Relaxed structures from a DFT study of CH4 adsorbed on Ir(111) precovered with 7.8 CH3 per nm²

They can include metastable forms and reference structures, such as a clean host or a free molecule. Learned potentials proposed many of the starting structures, and made any amorphous part.

A slab (C9H28Ir96), relaxed in rev-vdW-DF2 with the first 64 atoms held:
133
Lattice="10.9144 0 0 -5.4572 9.4522 0 0 0 30" pbc="T T F"
Ir 1.364 0.788 6
Ir 4.093 0.788 6
Ir 6.822 0.788 6
Ir 9.55 0.788 6
Ir 0 3.151 6
Ir 2.729 3.151 6
Ir 5.457 3.151 6
Ir 8.186 3.151 6
Ir -1.364 5.514 6
Ir 1.364 5.514 6
Ir 4.093 5.514 6
Ir 6.822 5.514 6
Ir -2.729 7.877 6
Ir 0 7.877 6
Ir 2.729 7.877 6
Ir 5.457 7.877 6
Ir 0 0 8.228
Ir 2.729 0 8.228
Ir 5.457 0 8.228
Ir 8.186 0 8.228
Ir -1.364 2.363 8.228
Ir 1.364 2.363 8.228
Ir 4.093 2.363 8.228
Ir 6.822 2.363 8.228
Ir -2.729 4.726 8.228
Ir 0 4.726 8.228
Ir 2.729 4.726 8.228
Ir 5.457 4.726 8.228
Ir -4.093 7.089 8.228
Ir -1.364 7.089 8.228
Ir 1.364 7.089 8.228
Ir 4.093 7.089 8.228
Ir 0 1.575 10.456
Ir 2.729 1.575 10.456
Ir 5.457 1.575 10.456
Ir 8.186 1.575 10.456
Ir -1.364 3.938 10.456
Ir 1.364 3.938 10.456
Ir 4.093 3.938 10.456
Ir 6.822 3.938 10.456
Ir -2.729 6.301 10.456
Ir 0 6.301 10.456
Ir 2.729 6.301 10.456
Ir 5.457 6.301 10.456
Ir -4.093 8.665 10.456
Ir -1.364 8.665 10.456
Ir 1.364 8.665 10.456
Ir 4.093 8.665 10.456
Ir 1.364 0.788 12.684
Ir 4.093 0.788 12.684
Ir 6.822 0.788 12.684
Ir 9.55 0.788 12.684
Ir 0 3.151 12.684
Ir 2.729 3.151 12.684
Ir 5.457 3.151 12.684
Ir 8.186 3.151 12.684
Ir -1.364 5.514 12.684
Ir 1.364 5.514 12.684
Ir 4.093 5.514 12.684
Ir 6.822 5.514 12.684
Ir -2.729 7.877 12.684
Ir 0 7.877 12.684
Ir 2.729 7.877 12.684
Ir 5.457 7.877 12.684
Ir 0.018 0.002 14.919
Ir 5.476 0.002 14.92
Ir -1.35 2.352 14.901
Ir 1.358 2.363 14.921
Ir 4.108 2.352 14.901
Ir 6.816 2.363 14.921
Ir 0.018 4.728 14.92
Ir 2.727 4.714 14.902
Ir 5.475 4.728 14.92
Ir 8.184 4.714 14.902
Ir -1.35 7.078 14.901
Ir 1.358 7.089 14.921
Ir 4.107 7.078 14.901
Ir 6.816 7.089 14.921
Ir -2.731 9.44 14.902
Ir 2.726 9.44 14.902
Ir 2.734 1.561 17.039
Ir 8.191 1.561 17.038
Ir -1.349 3.929 17.038
Ir 4.108 3.93 17.038
Ir -2.724 6.287 17.038
Ir 2.734 6.287 17.038
Ir -1.349 8.656 17.038
Ir 4.108 8.656 17.038
Ir -0.022 1.571 17.191
Ir 5.436 1.571 17.191
Ir 1.407 3.928 17.187
Ir 6.864 3.927 17.189
Ir -0.022 6.297 17.192
Ir 5.435 6.297 17.192
Ir -4.05 8.653 17.187
Ir 1.407 8.653 17.189
C -0.346 1.561 19.288
C 5.108 1.561 19.287
C 1.757 3.922 19.281
C 7.211 3.922 19.283
C -0.349 6.286 19.289
C 5.108 6.289 19.289
C -3.7 8.649 19.28
C 1.754 8.649 19.283
H 2.318 0.091 19.586
H 7.77 0.091 19.592
H 4.541 0.668 19.589
H 10.002 0.669 19.593
H -0.904 2.454 19.604
H 4.548 2.454 19.601
H 2.327 3.033 19.584
H 7.778 3.032 19.59
H 2.314 4.818 19.591
H 7.77 4.817 19.593
H -0.915 5.393 19.592
H 4.541 5.397 19.593
H -0.908 7.179 19.604
H 4.55 7.183 19.603
H -3.135 7.757 19.587
H 2.322 7.758 19.589
H 0.632 1.553 19.782
H 6.085 1.555 19.784
H 0.781 3.914 19.782
H 6.235 3.917 19.783
H 0.628 6.28 19.784
H 6.086 6.282 19.784
H -4.676 8.648 19.781
H 0.778 8.643 19.783
H 3.488 1.532 21.953
H 1.917 2.369 22.147
H 1.99 0.58 22.19
C 2.515 1.505 22.459
H 2.667 1.537 23.544

A slab (C9H28Ir96), relaxed in rev-vdW-DF2 with the first 64 atoms held:
133
Lattice="10.9144 0 0 -5.4572 9.4522 0 0 0 30" pbc="T T F"
Ir 1.364 0.788 6
Ir 4.093 0.788 6
Ir 6.822 0.788 6
Ir 9.55 0.788 6
Ir 0 3.151 6
Ir 2.729 3.151 6
Ir 5.457 3.151 6
Ir 8.186 3.151 6
Ir -1.364 5.514 6
Ir 1.364 5.514 6
Ir 4.093 5.514 6
Ir 6.822 5.514 6
Ir -2.729 7.877 6
Ir 0 7.877 6
Ir 2.729 7.877 6
Ir 5.457 7.877 6
Ir 0 0 8.228
Ir 2.729 0 8.228
Ir 5.457 0 8.228
Ir 8.186 0 8.228
Ir -1.364 2.363 8.228
Ir 1.364 2.363 8.228
Ir 4.093 2.363 8.228
Ir 6.822 2.363 8.228
Ir -2.729 4.726 8.228
Ir 0 4.726 8.228
Ir 2.729 4.726 8.228
Ir 5.457 4.726 8.228
Ir -4.093 7.089 8.228
Ir -1.364 7.089 8.228
Ir 1.364 7.089 8.228
Ir 4.093 7.089 8.228
Ir 0 1.575 10.456
Ir 2.729 1.575 10.456
Ir 5.457 1.575 10.456
Ir 8.186 1.575 10.456
Ir -1.364 3.938 10.456
Ir 1.364 3.938 10.456
Ir 4.093 3.938 10.456
Ir 6.822 3.938 10.456
Ir -2.729 6.301 10.456
Ir 0 6.301 10.456
Ir 2.729 6.301 10.456
Ir 5.457 6.301 10.456
Ir -4.093 8.665 10.456
Ir -1.364 8.665 10.456
Ir 1.364 8.665 10.456
Ir 4.093 8.665 10.456
Ir 1.364 0.788 12.684
Ir 4.093 0.788 12.684
Ir 6.822 0.788 12.684
Ir 9.55 0.788 12.684
Ir 0 3.151 12.684
Ir 2.729 3.151 12.684
Ir 5.457 3.151 12.684
Ir 8.186 3.151 12.684
Ir -1.364 5.514 12.684
Ir 1.364 5.514 12.684
Ir 4.093 5.514 12.684
Ir 6.822 5.514 12.684
Ir -2.729 7.877 12.684
Ir 0 7.877 12.684
Ir 2.729 7.877 12.684
Ir 5.457 7.877 12.684
Ir 0.018 0.001 14.92
Ir 5.475 0.002 14.92
Ir -1.35 2.352 14.901
Ir 1.358 2.363 14.921
Ir 4.107 2.352 14.901
Ir 6.815 2.363 14.921
Ir 0.018 4.728 14.92
Ir 2.726 4.714 14.902
Ir 5.475 4.728 14.92
Ir 8.184 4.714 14.902
Ir -1.35 7.079 14.901
Ir 1.358 7.089 14.921
Ir 4.107 7.078 14.901
Ir 6.815 7.089 14.921
Ir -2.731 9.44 14.902
Ir 2.726 9.44 14.902
Ir 2.733 1.561 17.038
Ir 8.19 1.561 17.038
Ir -1.349 3.93 17.038
Ir 4.108 3.929 17.038
Ir -2.724 6.287 17.038
Ir 2.733 6.287 17.038
Ir -1.349 8.656 17.038
Ir 4.108 8.655 17.038
Ir -0.022 1.57 17.19
Ir 5.435 1.571 17.192
Ir 1.407 3.927 17.189
Ir 6.864 3.927 17.187
Ir -0.022 6.298 17.19
Ir 5.435 6.297 17.192
Ir -4.05 8.653 17.189
Ir 1.407 8.653 17.189
C -0.353 1.561 19.285
C 5.108 1.562 19.289
C 1.75 3.922 19.284
C 7.212 3.922 19.28
C -0.352 6.287 19.286
C 5.108 6.287 19.289
C -3.704 8.649 19.284
C 1.753 8.648 19.284
H 2.312 0.093 19.592
H 7.77 0.091 19.593
H 4.542 0.669 19.593
H 9.997 0.667 19.59
H -0.915 2.453 19.596
H 4.549 2.455 19.603
H 2.318 3.031 19.59
H 7.78 3.032 19.585
H 2.308 4.817 19.594
H 7.772 4.817 19.588
H -0.921 5.396 19.587
H 4.542 5.394 19.592
H -0.909 7.182 19.602
H 4.55 7.18 19.604
H -3.135 7.759 19.59
H 2.321 7.757 19.589
H 0.624 1.558 19.783
H 6.086 1.555 19.784
H 0.774 3.915 19.781
H 6.237 3.917 19.782
H 0.625 6.277 19.783
H 6.086 6.28 19.784
H -4.679 8.644 19.783
H 0.778 8.643 19.783
H -2.254 3.952 22.004
H -0.61 4.657 22.09
H -0.828 2.882 22.172
C -1.258 3.851 22.453
H -1.341 3.911 23.544
